Relaxed structures: Fm-3m Au(111) on P-3c1 Mg4Ta2O9(0001)

13 cells of Au(111) on 4 of Mg4Ta2O9(0001), with [4-1-3] along [11-20]; the film is strained by −2.0% and −2.0% in the plane and +2.8% along its normal. The learned potential PET-MAD placed the film on the substrate, for up to three pairs of terminations. DFT then relaxed up to 6 Å on each side of the interface, with the rest of the substrate held and the rest of the film rigid, and the same atoms of each slab alone.

The interface (Au65Mg48O108Ta24), relaxed in r2SCAN+rVV10:
245
Lattice="10.2706 0 0 -5.1353 8.8946 0 0 0 46.08" pbc="T T F"
Mg 0 2.961 7.013
Mg 5.135 2.961 7.013
Mg -2.568 7.409 7.013
Mg 2.567 7.409 7.013
O 1.677 0.121 7.4
O 6.813 0.121 7.4
O 4.188 1.387 7.397
O 9.323 1.387 7.397
O 1.836 2.927 7.4
O 6.971 2.927 7.4
O -0.89 4.568 7.4
O 4.245 4.568 7.4
O 1.62 5.834 7.397
O 6.755 5.834 7.397
O -0.732 7.374 7.4
O 4.404 7.374 7.4
Ta 2.567 4.443 8.231
Ta 7.702 4.443 8.231
Ta -0.001 8.89 8.231
Ta 5.135 8.89 8.231
Mg 2.567 1.479 8.762
Mg 7.702 1.479 8.762
Mg -0.001 5.926 8.762
Mg 5.135 5.926 8.762
O 0.747 1.298 9.717
O 5.882 1.298 9.717
O 3.316 3.148 9.719
O 8.452 3.148 9.719
O 1.068 4.444 9.717
O 6.203 4.444 9.717
O -1.821 5.745 9.717
O 3.314 5.745 9.717
O 0.749 7.596 9.719
O 5.884 7.596 9.719
O -1.5 8.892 9.717
O 3.635 8.892 9.717
Mg -0.001 2.964 10.585
Mg 5.134 2.964 10.585
Mg -2.569 7.412 10.585
Mg 2.567 7.412 10.585
Ta 0 0 11.211
Ta 5.136 0 11.211
Ta -2.567 4.447 11.211
Ta 2.568 4.447 11.211
O -0.748 1.55 12.031
O 4.387 1.55 12.031
O 1.6 3.025 12.031
O 6.735 3.025 12.031
O -0.851 4.32 12.031
O 4.284 4.32 12.031
O -3.316 5.997 12.031
O 1.819 5.997 12.031
O -0.968 7.472 12.031
O 4.167 7.472 12.031
O -3.419 8.768 12.031
O 1.716 8.768 12.031
Mg 2.568 1.482 12.984
Mg 7.703 1.482 12.984
Mg 0 5.93 12.984
Mg 5.135 5.93 12.984
Mg 0 2.965 13.435
Mg 5.135 2.965 13.435
Mg -2.568 7.412 13.435
Mg 2.568 7.412 13.435
O 3.419 0.127 14.388
O 8.554 0.127 14.388
O 0.968 1.423 14.388
O 6.103 1.423 14.388
O 3.316 2.897 14.388
O 8.451 2.897 14.388
O 0.851 4.574 14.388
O 5.987 4.574 14.388
O -1.6 5.87 14.388
O 3.536 5.87 14.388
O 0.748 7.345 14.388
O 5.883 7.345 14.388
Ta 0 0 15.198
Ta 5.135 0 15.198
Ta -2.568 4.447 15.198
Ta 2.568 4.447 15.198
Mg 2.568 1.482 15.867
Mg 7.703 1.482 15.867
Mg 0 5.93 15.867
Mg 5.135 5.93 15.867
O 1.486 0 16.7
O 6.621 0 16.7
O -0.743 1.287 16.7
O 4.392 1.287 16.7
O 1.825 3.161 16.7
O 6.96 3.161 16.7
O -1.082 4.447 16.7
O 4.053 4.447 16.7
O -3.31 5.734 16.7
O 1.825 5.734 16.7
O -0.743 7.608 16.7
O 4.392 7.608 16.7
Mg 0 2.965 17.532
Mg 5.135 2.965 17.532
Mg -2.568 7.412 17.532
Mg 2.568 7.412 17.532
Ta 0 0 18.201
Ta 5.135 0 18.201
Ta -2.568 4.447 18.201
Ta 2.568 4.447 18.201
O 0.748 1.55 19.011
O 5.883 1.55 19.011
O -1.6 3.025 19.011
O 3.536 3.025 19.011
O 0.851 4.32 19.011
O 5.987 4.32 19.011
O -1.82 5.997 19.011
O 3.316 5.997 19.011
O -4.167 7.472 19.011
O 0.968 7.472 19.011
O -1.716 8.768 19.011
O 3.419 8.768 19.011
Mg 2.568 1.482 19.964
Mg 7.703 1.482 19.964
Mg 0 5.93 19.964
Mg 5.135 5.93 19.964
Mg 0 2.965 20.415
Mg 5.135 2.965 20.415
Mg -2.568 7.412 20.415
Mg 2.568 7.412 20.415
O 1.716 0.127 21.368
O 6.851 0.127 21.368
O 4.167 1.423 21.368
O 9.303 1.423 21.368
O 1.819 2.897 21.368
O 6.955 2.897 21.368
O -0.851 4.574 21.368
O 4.284 4.574 21.368
O 1.6 5.87 21.368
O 6.735 5.87 21.368
O -0.748 7.345 21.368
O 4.387 7.345 21.368
Ta 0 0 22.181
Ta 5.135 -0.001 22.182
Ta -2.567 4.447 22.182
Ta 2.567 4.448 22.182
Mg 2.569 1.482 22.828
Mg 7.701 1.481 22.828
Mg -0.002 5.931 22.827
Mg 5.136 5.931 22.829
O 0.748 1.303 23.683
O 5.877 1.302 23.681
O -1.813 3.15 23.68
O 3.318 3.155 23.69
O 1.07 4.449 23.692
O 6.202 4.439 23.685
O -1.823 5.743 23.687
O 3.313 5.751 23.685
O -4.379 7.599 23.681
O 0.751 7.598 23.685
O -1.502 8.885 23.676
O 3.637 8.889 23.68
Mg 0.002 2.965 24.656
Mg 5.133 2.963 24.66
Mg -2.568 7.408 24.655
Mg 2.564 7.42 24.656
Ta 0 0 25.161
Ta 5.125 0.008 25.162
Ta 7.701 4.432 25.163
Ta 2.576 4.457 25.166
O -0.736 1.515 25.993
O 4.375 1.518 25.988
O 6.76 3.036 26.001
O 1.628 3.073 26.023
O -0.891 4.318 25.999
O 4.253 4.339 26.012
O -3.298 5.947 26.01
O 1.842 5.969 26.015
O -0.949 7.503 25.995
O 4.195 7.498 25.991
O -3.456 8.773 25.999
O 1.667 8.78 26.001
Mg 2.548 1.485 26.506
Mg 7.709 1.472 26.514
Mg -0.002 5.929 26.461
Mg 5.145 5.941 26.508
Au -1.12 3.149 28.917
Au 1.635 3.807 28.915
Au 7.166 5.216 28.948
Au 2.426 6.55 28.894
Au -2.289 7.927 28.895
Au 0.862 1.077 29.01
Au 6.396 2.46 28.978
Au 4.411 4.496 28.965
Au 5.187 7.25 29.039
Au 0.47 8.609 28.95
Au 8.364 0.402 29.061
Au 3.632 1.769 29.063
Au -0.33 5.87 29.138
Au 7.583 3.566 31.438
Au 2.823 4.926 31.422
Au 4.018 0.118 31.453
Au 6.768 0.829 31.471
Au -0.721 1.506 31.473
Au 2.045 2.196 31.472
Au 4.813 2.88 31.469
Au 0.072 4.223 31.469
Au 5.592 5.599 31.462
Au -1.929 6.3 31.475
Au 0.875 6.986 31.479
Au 3.615 7.656 31.467
Au -3.879 8.347 31.463
Au 2.459 0.511 33.878
Au 5.224 1.196 33.878
Au 7.99 1.88 33.878
Au 0.484 2.564 33.878
Au 3.249 3.248 33.878
Au 6.014 3.932 33.878
Au -1.491 4.617 33.878
Au 1.274 5.301 33.878
Au 4.039 5.985 33.878
Au -3.466 6.669 33.878
Au -0.701 7.353 33.878
Au 2.064 8.037 33.878
Au 4.83 8.722 33.878
Au 8.391 0.281 36.323
Au 0.885 0.965 36.323
Au 3.65 1.649 36.323
Au 6.416 2.333 36.323
Au -1.09 3.018 36.323
Au 1.675 3.702 36.323
Au 4.44 4.386 36.323
Au 7.206 5.07 36.323
Au -0.3 5.755 36.323
Au 2.465 6.439 36.323
Au 5.231 7.123 36.323
Au -2.275 7.807 36.323
Au 0.49 8.491 36.323
Au 4.046 0.054 38.829
Au 6.811 0.739 38.829
Au -0.694 1.423 38.829
Au 2.071 2.107 38.829
Au 4.836 2.791 38.829
Au 7.601 3.475 38.829
Au 0.096 4.16 38.829
Au 2.861 4.844 38.829
Au 5.626 5.528 38.829
Au -1.879 6.212 38.829
Au 0.886 6.896 38.829
Au 3.651 7.581 38.829
Au -3.854 8.265 38.829

The strained slab of Fm-3m Au(111) alone (Au65), relaxed in r2SCAN+rVV10:
65
Lattice="10.2706 0 0 -5.1353 8.8946 0 0 0 23.04" pbc="T T F"
Au 8.351 0.409 6.643
Au 0.845 1.093 6.643
Au 3.611 1.777 6.643
Au 6.376 2.461 6.643
Au -1.13 3.146 6.643
Au 1.635 3.83 6.644
Au 4.401 4.514 6.643
Au 7.166 5.198 6.643
Au -0.34 5.882 6.644
Au 2.426 6.567 6.644
Au 5.191 7.251 6.643
Au -2.315 7.935 6.643
Au 0.45 8.619 6.643
Au 4.002 0.181 9.115
Au 6.767 0.866 9.115
Au -0.739 1.55 9.115
Au 2.027 2.234 9.115
Au 4.792 2.918 9.115
Au 7.557 3.603 9.115
Au 0.051 4.287 9.115
Au 2.816 4.971 9.115
Au 5.582 5.655 9.115
Au -1.924 6.34 9.115
Au 0.841 7.023 9.115
Au 3.606 7.708 9.115
Au -3.899 8.392 9.115
Au 2.433 0.619 11.523
Au 5.198 1.303 11.523
Au 7.963 1.988 11.523
Au 0.457 2.672 11.523
Au 3.223 3.356 11.523
Au 5.988 4.04 11.523
Au -1.518 4.724 11.523
Au 1.248 5.409 11.523
Au 4.013 6.093 11.523
Au -3.493 6.777 11.523
Au -0.727 7.461 11.523
Au 2.038 8.145 11.523
Au 4.803 8.829 11.523
Au 8.364 0.389 13.968
Au 0.859 1.073 13.968
Au 3.624 1.757 13.968
Au 6.389 2.441 13.968
Au -1.117 3.126 13.968
Au 1.649 3.81 13.968
Au 4.414 4.494 13.968
Au 7.179 5.178 13.968
Au -0.326 5.862 13.968
Au 2.439 6.546 13.968
Au 5.204 7.231 13.968
Au -2.302 7.915 13.968
Au 0.464 8.599 13.968
Au 4.02 0.162 16.475
Au 6.785 0.846 16.475
Au -0.721 1.531 16.475
Au 2.044 2.215 16.475
Au 4.81 2.899 16.475
Au 7.575 3.583 16.475
Au 0.069 4.267 16.475
Au 2.835 4.952 16.475
Au 5.6 5.636 16.475
Au -1.906 6.32 16.475
Au 0.859 7.004 16.475
Au 3.625 7.688 16.475
Au -3.881 8.373 16.475
